Relaxed structures from a DFT study of Cd on Ta's site in Ta2O5 (C2/c)

They can include metastable forms and reference structures, such as a clean host or a free molecule. Learned potentials proposed many of the starting structures, and made any amorphous part.

A periodic cell (CdO120Ta47, charge -3), relaxed in r2SCAN:
168
Lattice="-12.8228 0 -0.0563 -3.7247 7.3006 -10.7666 -3.7247 -7.3006 -10.7666" pbc="T T T"
O -8.032 0.249 -20.208
O -10.655 -0.341 -19.521
O -13.146 0.26 -19.003
O -15.995 -0.275 -18.738
O -12.084 -2.092 -18.186
O -18.471 0.328 -18.018
Ta -10.241 -1.172 -17.625
Ta -16.689 1.245 -17.632
O -8.465 -0.492 -17.483
O -14.88 1.928 -17.48
Ta -6.681 -1.186 -17.414
Ta -13.121 1.233 -17.431
O -17.658 -2.099 -16.876
O -11.245 0.357 -16.87
O -17.669 2.808 -16.863
O -7.343 -2.707 -16.297
O -13.736 -0.276 -16.309
O -7.347 2.177 -16.285
O -10.248 -2.162 -16.057
O -16.634 0.279 -16.023
O -10.239 2.71 -16.026
O -12.743 -2.793 -15.516
O -12.745 2.091 -15.495
O -6.347 -0.362 -15.429
Ta -10.89 -3.66 -14.929
O -15.538 -1.947 -14.858
Ta -17.305 -1.215 -14.948
Ta -10.905 1.201 -14.928
Ta -17.332 3.653 -14.934
O -9.116 -4.371 -14.839
O -9.123 0.497 -14.83
O -15.552 2.942 -14.835
Ta -13.773 3.642 -14.753
Ta -7.338 -3.659 -14.725
Ta -13.757 -1.263 -14.73
Ta -7.349 1.202 -14.732
O -11.914 -0.333 -14.207
O -11.899 4.499 -14.195
O -5.515 -2.773 -14.147
O -5.505 2.092 -14.138
O -14.374 -4.508 -13.768
O -8.028 -2.159 -13.616
O -14.446 0.276 -13.647
O -8.012 2.707 -13.606
O -14.389 5.125 -13.642
O -17.326 -5.115 -13.388
O -10.878 -2.702 -13.362
O -17.32 -0.269 -13.361
O -17.327 4.618 -13.36
O -10.892 2.149 -13.348
O -13.372 -2.039 -12.853
O -7.016 -4.512 -12.786
O -7.01 0.354 -12.772
O -13.406 2.764 -12.817
O -7.011 5.233 -12.77
Ta -11.589 -6.061 -12.231
O -9.819 -5.339 -12.169
Ta -5.154 -3.613 -12.196
O -16.244 -2.843 -12.201
Ta -11.619 -1.219 -12.241
O -9.812 -0.484 -12.167
Ta -5.167 1.232 -12.203
O -16.213 1.939 -12.157
Ta -11.559 3.657 -12.236
Ta -5.161 6.131 -12.185
Ta -14.431 1.234 -12.079
O -9.785 4.374 -12.146
Ta -14.42 6.123 -12.052
Ta -8.046 -6.042 -12.043
Ta -14.521 -3.736 -12.046
Ta -8.057 -1.187 -12.049
Ta -8.011 3.682 -12.041
O -12.583 -4.518 -11.488
O -6.192 -2.08 -11.46
O -12.597 0.36 -11.495
O -6.182 2.779 -11.464
O -12.55 5.176 -11.545
O -15.195 -5.183 -11.281
O -15.114 4.554 -10.999
O -8.705 -2.675 -10.922
O -15.095 -0.265 -10.947
O -8.692 2.167 -10.932
O -8.713 7.04 -10.94
O -11.536 -7.026 -10.669
O -11.574 -2.138 -10.666
O -11.564 2.695 -10.659
O -5.175 5.114 -10.652
O -5.171 -4.595 -10.637
O -5.171 0.277 -10.628
O -13.972 6.784 -10.238
O -7.754 -5.189 -10.137
O -14.11 -2.798 -10.143
O -7.681 -0.337 -10.101
O -14.085 2.091 -10.125
O -7.679 4.526 -10.098
Ta -12.249 1.202 -9.551
Ta -12.272 6.082 -9.551
Ta -5.824 -6.129 -9.532
O -10.479 -4.35 -9.46
Ta -12.273 -3.68 -9.54
Ta -5.848 -1.239 -9.526
O -10.471 0.49 -9.453
Ta -5.839 3.637 -9.519
O -10.471 5.339 -9.481
Cd -15.165 -6.167 -9.389
Ta -8.709 -3.668 -9.357
O -4.066 -1.923 -9.432
Ta -15.102 -1.25 -9.386
Ta -8.699 1.204 -9.362
O -4.06 2.932 -9.418
Ta -15.104 3.647 -9.403
Ta -8.725 6.078 -9.364
O -6.858 -2.772 -8.784
O -13.27 -0.334 -8.817
O -6.852 2.09 -8.786
O -13.254 4.497 -8.809
O -13.132 -5.15 -8.702
O -9.362 2.714 -8.265
O -3.051 -4.432 -8.221
O -9.368 -2.143 -8.24
O -2.956 0.272 -8.222
O -2.925 5.147 -8.227
O -12.234 -2.647 -7.994
O -5.842 -0.264 -7.959
O -12.247 2.156 -7.973
O -5.832 4.612 -7.959
O -5.841 -5.127 -7.932
O -8.377 -4.521 -7.422
O -14.747 -2.044 -7.436
O -8.346 0.358 -7.42
O -14.76 2.778 -7.442
Ta -6.487 -3.653 -6.851
Ta -12.908 -1.196 -6.862
Ta -12.924 3.673 -6.868
O -11.136 -0.471 -6.754
Ta -6.506 1.234 -6.836
O -11.145 4.373 -6.774
Ta -2.964 -3.617 -6.667
O -4.76 -2.883 -6.69
Ta -9.359 -1.193 -6.663
Ta -2.951 1.234 -6.652
O -4.729 1.944 -6.75
Ta -9.367 3.67 -6.683
O -7.535 -2.085 -6.1
O -13.934 0.36 -6.122
O -7.517 2.782 -6.115
O -10.048 -2.7 -5.564
O -10.02 2.136 -5.616
O -3.62 -0.262 -5.533
O -12.914 -2.147 -5.284
O -6.499 0.268 -5.273
O -12.916 2.703 -5.298
O -9.011 -0.338 -4.731
O -2.607 2.092 -4.705
O -2.601 -2.746 -4.636
Ta -7.197 -1.24 -4.156
Ta -13.589 1.203 -4.179
O -11.812 0.508 -4.077
O -5.408 -1.929 -4.046
Ta -3.637 -1.222 -3.953
Ta -10.042 1.25 -3.992
O -1.784 -0.329 -3.368
O -8.171 2.087 -3.435
O -4.304 0.286 -2.852
O -7.19 -0.27 -2.589
O -9.69 0.363 -2.073
O -12.477 -0.501 -1.415
O -2.497 0.356 -0.718

A periodic cell (CdO120Ta47, charge -1), relaxed in r2SCAN:
168
Lattice="-12.8228 0 -0.0563 -3.7247 7.3006 -10.7666 -3.7247 -7.3006 -10.7666" pbc="T T T"
O -8.166 0.142 -20.249
Cd -19.061 0.901 -20.17
O -10.717 -0.352 -19.505
O -13.18 0.246 -18.994
O -16.049 -0.148 -18.815
O -12.104 -2.104 -18.176
O -18.495 0.322 -17.988
Ta -10.26 -1.185 -17.615
O -8.479 -0.508 -17.473
Ta -16.713 1.179 -17.525
O -14.916 1.924 -17.518
Ta -6.705 -1.216 -17.376
Ta -13.15 1.217 -17.43
O -11.261 0.351 -16.863
O -17.666 -2.1 -16.845
O -17.607 2.79 -16.742
O -7.36 -2.723 -16.267
O -13.761 -0.266 -16.289
O -7.291 2.138 -16.339
O -10.268 -2.165 -16.04
O -16.616 0.245 -15.963
O -10.212 2.719 -16.042
O -12.764 -2.789 -15.499
O -12.726 2.089 -15.504
O -6.342 -0.375 -15.399
Ta -10.919 -3.656 -14.916
Ta -17.346 -1.279 -14.89
Ta -10.895 1.213 -14.948
Ta -17.238 3.63 -14.879
O -9.151 -4.387 -14.821
O -15.557 -1.97 -14.83
O -9.111 0.509 -14.847
O -15.496 2.911 -14.788
Ta -13.715 3.652 -14.753
Ta -7.382 -3.683 -14.692
Ta -13.793 -1.271 -14.715
Ta -7.34 1.206 -14.732
O -11.913 -0.328 -14.187
O -11.887 4.502 -14.195
O -5.538 -2.806 -14.115
O -5.494 2.103 -14.121
O -14.406 -4.551 -13.706
O -14.39 5.128 -13.665
O -8.041 -2.169 -13.595
O -14.449 0.275 -13.631
O -8.001 2.716 -13.633
O -10.887 2.151 -13.363
O -17.345 -5.137 -13.347
O -10.895 -2.702 -13.339
O -17.335 -0.289 -13.334
O -17.326 4.642 -13.344
O -7.047 -4.528 -12.765
O -13.379 -2.04 -12.839
O -7.022 0.352 -12.777
O -13.391 2.77 -12.809
O -7.012 5.222 -12.798
Ta -11.629 -1.161 -12.305
Ta -11.62 -6.057 -12.224
O -9.854 -5.324 -12.159
Ta -5.183 -3.637 -12.159
O -16.278 -2.856 -12.186
O -9.819 -0.48 -12.17
Ta -5.175 1.225 -12.19
O -16.227 1.95 -12.161
Ta -11.547 3.65 -12.226
O -9.776 4.374 -12.153
Ta -5.17 6.145 -12.169
Ta -14.441 1.259 -12.076
Ta -14.433 6.102 -12.068
Ta -8.098 -6.048 -12.029
Ta -14.556 -3.738 -12.003
Ta -8.059 -1.187 -12.032
Ta -8.008 3.67 -12.046
O -12.607 0.366 -11.489
O -6.194 2.768 -11.456
O -12.549 5.17 -11.539
O -12.604 -4.519 -11.415
O -6.213 -2.092 -11.445
O -15.206 -5.131 -11.124
O -15.125 4.548 -10.998
O -8.74 -2.678 -10.902
O -15.12 -0.224 -10.933
O -8.699 2.157 -10.942
O -8.749 7.028 -10.936
O -11.537 -7.037 -10.676
O -11.551 2.694 -10.651
O -5.199 5.096 -10.662
O -5.192 -4.613 -10.597
O -11.562 -2.069 -10.639
O -5.178 0.269 -10.614
O -13.977 6.774 -10.259
O -14.105 -2.713 -10.159
O -7.801 -5.203 -10.132
O -7.689 -0.344 -10.092
O -14.082 2.108 -10.115
O -7.696 4.518 -10.105
Ta -12.254 -3.485 -9.605
Ta -12.282 6.076 -9.566
Ta -5.916 -6.148 -9.538
Ta -5.85 -1.242 -9.515
Ta -12.251 1.214 -9.535
Ta -5.845 3.63 -9.514
O -10.498 5.32 -9.457
O -10.554 -4.351 -9.424
O -4.061 -1.93 -9.413
Ta -15.122 -1.183 -9.366
O -10.478 0.49 -9.443
Ta -8.709 1.207 -9.362
O -4.064 2.938 -9.402
Ta -15.111 3.653 -9.392
Ta -8.747 6.053 -9.361
Ta -8.753 -3.667 -9.342
O -6.871 -2.793 -8.791
O -13.275 -0.311 -8.789
O -6.86 2.085 -8.782
O -13.263 4.517 -8.783
O -13.601 -4.871 -8.519
O -14.994 -4.453 -8.268
O -9.374 2.707 -8.257
O -9.379 -2.15 -8.232
O -2.975 0.31 -8.21
O -2.932 5.16 -8.214
O -12.239 -2.605 -7.978
O -12.248 2.166 -7.957
O -5.852 4.613 -7.959
O -5.829 -5.173 -7.935
O -5.848 -0.278 -7.943
O -8.355 -4.537 -7.42
O -14.755 -1.992 -7.388
O -8.346 0.355 -7.416
O -14.767 2.79 -7.424
Ta -6.49 -3.674 -6.879
O -4.631 -3.053 -6.863
Ta -12.901 -1.155 -6.817
Ta -6.518 1.239 -6.835
Ta -12.93 3.674 -6.847
O -11.157 4.387 -6.756
Ta -9.346 -1.19 -6.653
O -11.119 -0.464 -6.729
O -4.742 1.954 -6.731
Ta -9.384 3.663 -6.676
Ta -2.966 1.262 -6.627
Ta -2.84 -3.562 -6.515
O -7.498 -2.096 -6.117
O -13.937 0.38 -6.102
O -7.536 2.777 -6.099
O -10.025 -2.713 -5.573
O -10.043 2.141 -5.593
O -3.616 -0.269 -5.53
O -12.908 -2.15 -5.259
O -6.501 0.274 -5.268
O -12.928 2.714 -5.268
O -2.597 -2.771 -4.726
O -9.005 -0.347 -4.726
O -2.627 2.087 -4.681
Ta -7.184 -1.224 -4.152
Ta -13.596 1.214 -4.157
O -5.395 -1.942 -4.084
O -11.827 0.497 -4.066
Ta -10.058 1.242 -3.981
Ta -3.656 -1.175 -3.922
O -1.799 -0.334 -3.366
O -8.2 2.092 -3.414
O -4.355 0.293 -2.871
O -7.185 -0.265 -2.585
O -9.695 0.354 -2.062
O -12.481 -0.488 -1.396
O -2.553 0.35 -0.736

A periodic cell (CdO120Ta47, charge +1), relaxed in r2SCAN:
168
Lattice="-12.8228 0 -0.0563 -3.7247 7.3006 -10.7666 -3.7247 -7.3006 -10.7666" pbc="T T T"
O -7.882 0.335 -20.629
O -10.566 -0.35 -19.556
O -13.072 0.285 -19.04
O -15.956 -0.266 -18.69
O -12.069 -2.087 -18.189
O -18.42 0.333 -17.979
Ta -10.208 -1.203 -17.616
O -8.432 -0.481 -17.572
Ta -16.625 1.246 -17.557
Ta -13.065 1.267 -17.479
O -14.826 1.956 -17.475
Ta -6.649 -1.183 -17.403
O -17.637 -2.099 -16.854
O -11.229 0.349 -16.88
O -17.641 2.814 -16.842
O -13.753 -0.271 -16.404
O -7.334 -2.692 -16.282
O -7.315 2.16 -16.296
O -10.222 -2.16 -16.041
O -16.58 0.283 -15.965
O -10.212 2.705 -16.04
O -12.734 -2.755 -15.498
O -12.722 2.079 -15.51
O -6.312 -0.362 -15.411
Ta -10.865 1.185 -14.97
Ta -10.899 -3.661 -14.911
Ta -17.287 -1.23 -14.922
Ta -17.313 3.67 -14.925
O -9.122 -4.356 -14.809
O -15.508 -1.952 -14.813
Ta -13.751 -1.181 -14.83
O -9.095 0.483 -14.846
O -15.545 2.946 -14.838
Ta -13.754 3.61 -14.771
Ta -7.339 -3.658 -14.722
Ta -7.318 1.2 -14.733
O -11.9 -0.342 -14.2
O -11.91 4.499 -14.188
O -5.485 -2.79 -14.117
O -5.486 2.118 -14.117
O -14.409 0.29 -13.669
O -14.41 5.125 -13.659
O -7.998 -2.149 -13.608
O -8.016 2.684 -13.601
O -14.452 -4.635 -13.525
O -17.333 -5.144 -13.371
O -10.898 -2.666 -13.357
O -10.866 2.12 -13.362
O -17.245 4.691 -13.355
O -17.298 -0.292 -13.327
O -13.4 -2.016 -12.872
O -7.012 -4.521 -12.764
O -6.973 0.357 -12.768
O -13.395 2.761 -12.824
O -7.052 5.202 -12.775
Ta -11.529 3.587 -12.266
Ta -11.589 -6.096 -12.215
Ta -5.147 -3.643 -12.201
Ta -11.481 -1.129 -12.249
Ta -5.136 1.231 -12.192
O -16.185 1.936 -12.155
Ta -5.374 6.021 -12.216
Ta -8.068 -6.067 -12.093
O -9.843 -5.331 -12.142
Ta -14.284 -3.451 -12.115
O -9.734 -0.446 -12.113
Ta -14.414 1.22 -12.073
O -9.789 4.364 -12.145
O -16.153 -3.064 -12.044
Ta -7.956 -1.195 -12.039
Ta -8.052 3.59 -12.004
Ta -14.258 5.987 -12.026
O -6.147 -2.075 -11.453
O -12.566 0.357 -11.507
O -6.181 2.769 -11.453
O -12.544 5.164 -11.539
O -12.773 -4.61 -11.412
O -16.402 -6.541 -11.22
O -15.059 -0.31 -10.968
O -15.145 4.554 -10.999
O -8.667 -2.685 -10.93
O -8.714 2.128 -10.909
O -8.703 7.042 -10.941
O -11.614 -2.182 -10.745
O -11.554 2.687 -10.662
O -11.536 -7.034 -10.642
O -5.185 -4.588 -10.613
O -5.151 0.292 -10.603
O -5.213 5.12 -10.637
O -13.968 6.806 -10.208
O -7.698 -5.212 -10.096
O -14.133 -2.863 -10.122
O -7.661 -0.344 -10.073
O -14.079 2.09 -10.13
O -7.685 4.503 -10.097
Ta -5.984 -6.039 -9.537
O -10.446 -4.34 -9.466
Ta -12.229 -3.649 -9.494
Ta -5.82 -1.21 -9.499
Ta -12.253 1.207 -9.534
Ta -5.847 3.602 -9.5
O -10.463 5.342 -9.472
Ta -12.26 6.09 -9.489
O -4.052 -1.925 -9.409
Ta -15.106 -1.233 -9.362
O -10.479 0.469 -9.437
O -4.056 2.934 -9.407
Ta -15.105 3.644 -9.386
Ta -8.719 6.056 -9.374
Cd -14.944 -6.111 -9.305
Ta -8.7 -3.603 -9.336
Ta -8.711 1.166 -9.318
O -6.832 -2.77 -8.77
O -13.266 -0.34 -8.817
O -6.861 2.078 -8.762
O -13.242 4.5 -8.803
O -13.065 -5.128 -8.646
O -3.037 -4.468 -8.26
O -9.363 -2.125 -8.241
O -2.951 0.285 -8.233
O -9.368 2.683 -8.222
O -2.901 5.168 -8.231
O -12.183 -2.61 -7.983
O -12.246 2.154 -7.96
O -5.813 -5.152 -7.944
O -5.832 -0.265 -7.917
O -5.832 4.588 -7.946
O -8.322 -4.496 -7.431
O -14.724 -2.067 -7.442
O -8.345 0.349 -7.389
O -14.759 2.79 -7.443
Ta -6.47 -3.598 -6.829
Ta -12.916 -1.169 -6.846
Ta -6.507 1.236 -6.807
Ta -12.912 3.67 -6.847
O -11.138 4.38 -6.761
Ta -2.931 -3.654 -6.686
O -4.72 -2.903 -6.696
O -11.135 -0.449 -6.733
Ta -2.961 1.262 -6.662
O -4.737 1.962 -6.737
Ta -9.361 3.68 -6.668
Ta -9.382 -1.183 -6.64
O -7.518 -2.079 -6.082
O -13.952 0.364 -6.123
O -7.529 2.784 -6.077
O -10.03 -2.708 -5.568
O -3.65 -0.269 -5.584
O -10.045 2.199 -5.509
O -12.912 -2.136 -5.282
O -12.921 2.693 -5.282
O -6.514 0.28 -5.235
O -9.03 -0.334 -4.711
O -2.622 2.088 -4.708
O -2.599 -2.751 -4.645
Ta -13.608 1.192 -4.179
O -5.423 -1.947 -4.056
Ta -7.188 -1.242 -4.14
Ta -3.65 -1.225 -4.027
O -11.831 0.491 -4.05
Ta -10.056 1.209 -3.958
O -1.831 -0.338 -3.392
O -8.216 2.117 -3.376
O -4.342 0.271 -2.885
O -7.206 -0.274 -2.557
O -9.705 0.327 -2.036
O -12.513 -0.403 -1.277
O -2.526 0.351 -0.75

A periodic cell (CdO120Ta47, charge +3), relaxed in r2SCAN:
168
Lattice="-12.8228 0 -0.0563 -3.7247 7.3006 -10.7666 -3.7247 -7.3006 -10.7666" pbc="T T T"
O -7.969 0.363 -20.239
O -10.631 -0.401 -19.513
O -13.108 0.283 -19.061
O -16.046 -0.227 -18.783
O -12.118 -2.093 -18.2
O -18.514 0.386 -18.025
Ta -16.687 1.286 -17.694
Ta -10.253 -1.217 -17.589
O -14.887 1.97 -17.589
O -8.487 -0.503 -17.508
Ta -13.107 1.277 -17.513
Ta -6.698 -1.176 -17.44
O -17.665 -2.074 -16.902
O -11.269 0.345 -16.896
O -17.688 2.847 -16.849
O -13.799 -0.238 -16.428
O -7.319 2.167 -16.373
O -7.361 -2.715 -16.326
O -10.226 2.709 -16.067
O -10.258 -2.163 -16.009
O -16.609 0.362 -16.05
O -12.77 -2.75 -15.519
O -6.342 -0.352 -15.453
O -12.723 2.078 -15.545
Ta -17.27 -1.119 -15.042
Ta -10.899 1.207 -14.968
O -9.175 -4.393 -14.852
Ta -10.951 -3.652 -14.917
O -15.529 -1.917 -14.886
Ta -13.775 -1.155 -14.858
O -9.105 0.511 -14.86
Ta -17.193 3.594 -14.868
Ta -7.418 -3.706 -14.796
Ta -7.345 1.211 -14.761
O -15.47 2.881 -14.815
Ta -13.692 3.654 -14.792
O -5.485 -2.762 -14.212
O -11.918 -0.344 -14.206
O -11.878 4.51 -14.218
O -5.469 2.092 -14.149
O -8.02 -2.173 -13.671
O -14.42 0.298 -13.683
O -14.396 5.12 -13.709
O -14.482 -4.642 -13.552
O -7.966 2.722 -13.649
O -17.318 -5.139 -13.387
O -17.315 -0.288 -13.387
O -10.887 2.151 -13.384
O -17.295 4.629 -13.353
O -10.927 -2.682 -13.348
O -13.43 -2.023 -12.906
O -6.981 -4.482 -12.784
O -6.991 0.347 -12.805
O -13.375 2.773 -12.836
O -7.008 5.268 -12.777
Ta -5.184 -3.506 -12.471
Ta -11.515 -1.128 -12.271
Ta -11.513 3.68 -12.274
Ta -11.614 -6.104 -12.243
Ta -14.335 -3.444 -12.158
O -16.214 -2.974 -12.202
O -9.766 -0.448 -12.15
Ta -5.138 1.211 -12.208
O -16.2 1.927 -12.182
O -9.748 4.379 -12.17
Ta -5.141 6.151 -12.184
O -9.856 -5.297 -12.126
Ta -8.002 -1.21 -12.118
Ta -14.397 1.276 -12.117
Ta -7.976 3.672 -12.062
Ta -14.431 6.055 -12.091
Ta -8.087 -5.969 -11.96
O -12.543 5.168 -11.567
O -6.182 -2.093 -11.505
O -12.585 0.364 -11.519
O -6.165 2.747 -11.466
O -12.805 -4.59 -11.449
O -8.7 -2.655 -10.957
O -15.067 -0.293 -10.992
O -8.687 2.169 -10.954
O -15.119 4.523 -11.028
O -8.685 7.08 -10.926
O -11.684 -2.177 -10.753
O -11.548 -7.016 -10.665
O -11.521 2.722 -10.671
O -4.983 -4.578 -10.619
O -5.06 0.195 -10.639
O -5.185 5.138 -10.645
O -13.976 6.788 -10.287
O -14.199 -2.841 -10.172
O -7.648 -5.118 -10.145
O -7.664 -0.328 -10.11
O -14.079 2.075 -10.144
O -7.683 4.521 -10.12
O -3.715 -4.309 -10.017
Ta -12.27 -3.659 -9.552
Ta -12.207 1.285 -9.591
Ta -12.297 6.064 -9.572
Ta -5.898 -6.254 -9.498
O -10.489 -4.337 -9.489
O -4.025 -2.069 -9.474
Ta -5.99 -1.131 -9.539
O -10.47 0.477 -9.473
Ta -5.834 3.643 -9.521
O -10.488 5.33 -9.512
Cd -15.1 -6.245 -9.391
Ta -8.719 -3.607 -9.373
Ta -14.932 -1.12 -9.379
Ta -8.733 1.272 -9.351
O -4.068 2.919 -9.423
Ta -15.119 3.637 -9.414
Ta -8.753 6.031 -9.378
O -3.94 -3.418 -8.948
O -6.832 -2.752 -8.803
O -13.244 -0.35 -8.825
O -6.865 2.09 -8.79
O -13.269 4.491 -8.821
O -13.336 -5.066 -8.727
O -9.358 -2.112 -8.284
O -9.406 2.719 -8.256
O -2.925 5.161 -8.256
O -3.018 0.213 -8.244
O -5.814 -5.118 -7.982
O -12.238 -2.635 -8.018
O -5.833 -0.261 -7.952
O -12.249 2.153 -7.976
O -5.857 4.579 -7.936
O -8.347 -4.487 -7.465
O -14.768 -2.142 -7.462
O -14.775 2.745 -7.46
O -8.337 0.365 -7.432
Ta -6.471 -3.659 -6.882
Ta -12.953 3.671 -6.88
Ta -12.859 -1.201 -6.818
Ta -6.532 1.278 -6.836
O -4.731 1.934 -6.75
O -11.179 4.387 -6.788
O -4.691 -2.908 -6.68
Ta -9.324 -1.191 -6.677
O -11.119 -0.481 -6.731
Ta -2.973 1.217 -6.66
Ta -9.414 3.692 -6.667
Ta -2.908 -3.414 -6.276
O -7.508 -2.073 -6.118
O -13.937 0.32 -6.146
O -7.553 2.792 -6.099
O -10.018 -2.719 -5.615
O -3.61 -0.282 -5.524
O -10.063 2.196 -5.534
O -12.916 -2.186 -5.269
O -6.507 0.291 -5.278
O -12.947 2.705 -5.301
O -9.019 -0.329 -4.74
O -2.631 2.075 -4.729
O -2.632 -2.716 -4.594
Ta -7.166 -1.216 -4.181
Ta -13.582 1.2 -4.204
O -11.828 0.477 -4.1
O -5.395 -1.903 -4.026
Ta -10.056 1.196 -3.981
Ta -3.695 -1.046 -3.834
O -1.798 -0.315 -3.356
O -8.246 2.12 -3.4
O -4.364 0.414 -2.85
O -7.188 -0.247 -2.593
O -9.697 0.329 -2.071
O -12.462 -0.465 -1.4
O -2.475 0.409 -0.707

A periodic cell (CdO120Ta47, charge -2, atomic moments summing to 0.8 μB), relaxed in r2SCAN:
168
Lattice="-12.8228 0 -0.0563 -3.7247 7.3006 -10.7666 -3.7247 -7.3006 -10.7666" pbc="T T T"
O -8.014 0.267 -20.218
O -10.649 -0.347 -19.521
O -13.138 0.269 -19.015
O -15.996 -0.277 -18.74
O -12.094 -2.094 -18.183
O -18.47 0.324 -18.022
Ta -10.242 -1.176 -17.621
Ta -16.68 1.237 -17.63
O -8.468 -0.495 -17.481
Ta -13.108 1.254 -17.456
O -14.877 1.936 -17.495
Ta -6.682 -1.188 -17.413
O -17.662 -2.102 -16.875
O -11.254 0.354 -16.872
O -17.666 2.802 -16.871
O -7.348 -2.71 -16.295
O -13.758 -0.268 -16.343
O -7.347 2.17 -16.298
O -10.26 -2.164 -16.05
O -16.63 0.276 -16.026
O -10.237 2.709 -16.031
O -12.757 -2.779 -15.5
O -12.747 2.086 -15.502
O -6.345 -0.363 -15.429
Ta -10.904 -3.657 -14.921
Ta -17.309 -1.22 -14.946
Ta -10.902 1.203 -14.938
Ta -17.328 3.65 -14.937
O -9.13 -4.366 -14.827
O -15.533 -1.946 -14.849
Ta -13.762 -1.221 -14.774
O -9.124 0.496 -14.83
O -15.551 2.936 -14.841
Ta -13.773 3.637 -14.757
Ta -7.347 -3.662 -14.727
Ta -7.348 1.205 -14.739
O -11.922 -0.337 -14.199
O -11.9 4.498 -14.194
O -5.516 -2.775 -14.147
O -5.506 2.092 -14.142
O -14.437 -4.584 -13.642
O -8.028 -2.156 -13.618
O -14.44 0.276 -13.647
O -8.014 2.702 -13.606
O -14.393 5.122 -13.645
O -17.324 -5.119 -13.384
O -10.899 -2.688 -13.356
O -17.319 -0.27 -13.362
O -10.894 2.145 -13.354
O -17.325 4.62 -13.367
O -7.013 -4.511 -12.783
O -13.398 -2.046 -12.847
O -7.004 0.354 -12.775
O -13.407 2.762 -12.818
O -7.009 5.228 -12.773
Ta -11.597 -6.058 -12.225
O -9.824 -5.343 -12.166
Ta -5.168 -3.628 -12.196
O -16.236 -2.844 -12.191
Ta -11.573 -1.183 -12.239
Ta -5.164 1.236 -12.205
O -16.209 1.938 -12.157
Ta -11.558 3.651 -12.237
Ta -5.159 6.127 -12.184
Ta -14.461 -3.557 -12.096
Ta -8.028 -1.189 -12.051
O -9.795 -0.468 -12.147
Ta -14.431 1.238 -12.075
O -9.787 4.371 -12.146
Ta -8.049 -6.051 -12.047
Ta -8.011 3.681 -12.043
Ta -14.425 6.099 -12.046
O -12.606 -4.51 -11.491
O -6.192 -2.079 -11.463
O -12.593 0.36 -11.5
O -6.184 2.776 -11.462
O -12.553 5.171 -11.54
O -15.214 -5.182 -11.311
O -15.086 -0.277 -10.95
O -15.12 4.543 -10.998
O -8.707 -2.676 -10.933
O -8.695 2.171 -10.924
O -8.715 7.037 -10.944
O -11.545 -7.024 -10.666
O -11.607 -2.138 -10.681
O -11.567 2.69 -10.66
O -5.166 -4.596 -10.637
O -5.172 0.278 -10.63
O -5.175 5.111 -10.65
O -14.148 -2.837 -10.152
O -13.979 6.783 -10.235
O -7.746 -5.189 -10.141
O -7.681 -0.337 -10.097
O -14.088 2.084 -10.125
O -7.682 4.524 -10.097
Ta -12.277 6.075 -9.553
Ta -5.827 -6.137 -9.528
O -10.473 -4.354 -9.463
Ta -12.26 -3.691 -9.541
Ta -5.848 -1.229 -9.521
O -10.474 0.487 -9.453
Ta -12.25 1.202 -9.546
Ta -5.843 3.635 -9.517
O -10.475 5.339 -9.48
Cd -15.144 -6.169 -9.375
Ta -8.695 -3.667 -9.372
O -4.07 -1.921 -9.43
Ta -15.113 -1.24 -9.374
Ta -8.703 1.203 -9.358
O -4.066 2.926 -9.412
Ta -15.11 3.64 -9.397
Ta -8.727 6.074 -9.369
O -6.859 -2.769 -8.788
O -13.274 -0.341 -8.821
O -6.862 2.091 -8.777
O -13.259 4.493 -8.808
O -13.134 -5.156 -8.712
O -9.374 -2.147 -8.256
O -3.039 -4.431 -8.248
O -2.965 0.274 -8.223
O -9.377 2.698 -8.239
O -2.931 5.144 -8.225
O -12.238 -2.648 -8.004
O -5.844 -0.261 -7.951
O -12.252 2.152 -7.969
O -5.84 4.608 -7.954
O -5.839 -5.126 -7.936
O -8.37 -4.51 -7.429
O -14.747 -2.049 -7.441
O -8.35 0.351 -7.412
O -14.765 2.774 -7.438
Ta -6.482 -3.647 -6.854
Ta -12.909 -1.194 -6.862
Ta -12.928 3.671 -6.865
O -11.134 -0.475 -6.757
Ta -6.515 1.237 -6.83
O -11.153 4.376 -6.771
Ta -2.956 -3.629 -6.679
O -4.749 -2.887 -6.699
Ta -9.361 -1.209 -6.679
O -4.737 1.943 -6.739
Ta -9.375 3.679 -6.677
Ta -2.96 1.234 -6.646
O -7.531 -2.084 -6.101
O -13.938 0.358 -6.124
O -7.534 2.781 -6.099
O -10.043 -2.705 -5.568
O -10.044 2.171 -5.551
O -3.623 -0.265 -5.532
O -12.913 -2.151 -5.288
O -6.513 0.267 -5.267
O -12.92 2.699 -5.294
O -2.6 -2.753 -4.654
O -9.023 -0.348 -4.729
O -2.612 2.088 -4.703
Ta -7.18 -1.252 -4.152
Ta -13.593 1.201 -4.178
O -11.816 0.499 -4.073
O -5.402 -1.939 -4.043
Ta -3.627 -1.229 -3.956
Ta -10.03 1.186 -3.994
O -1.786 -0.332 -3.371
O -8.21 2.101 -3.423
O -4.305 0.282 -2.856
O -7.2 -0.261 -2.597
O -9.699 0.355 -2.056
O -12.473 -0.497 -1.411
O -2.497 0.353 -0.721
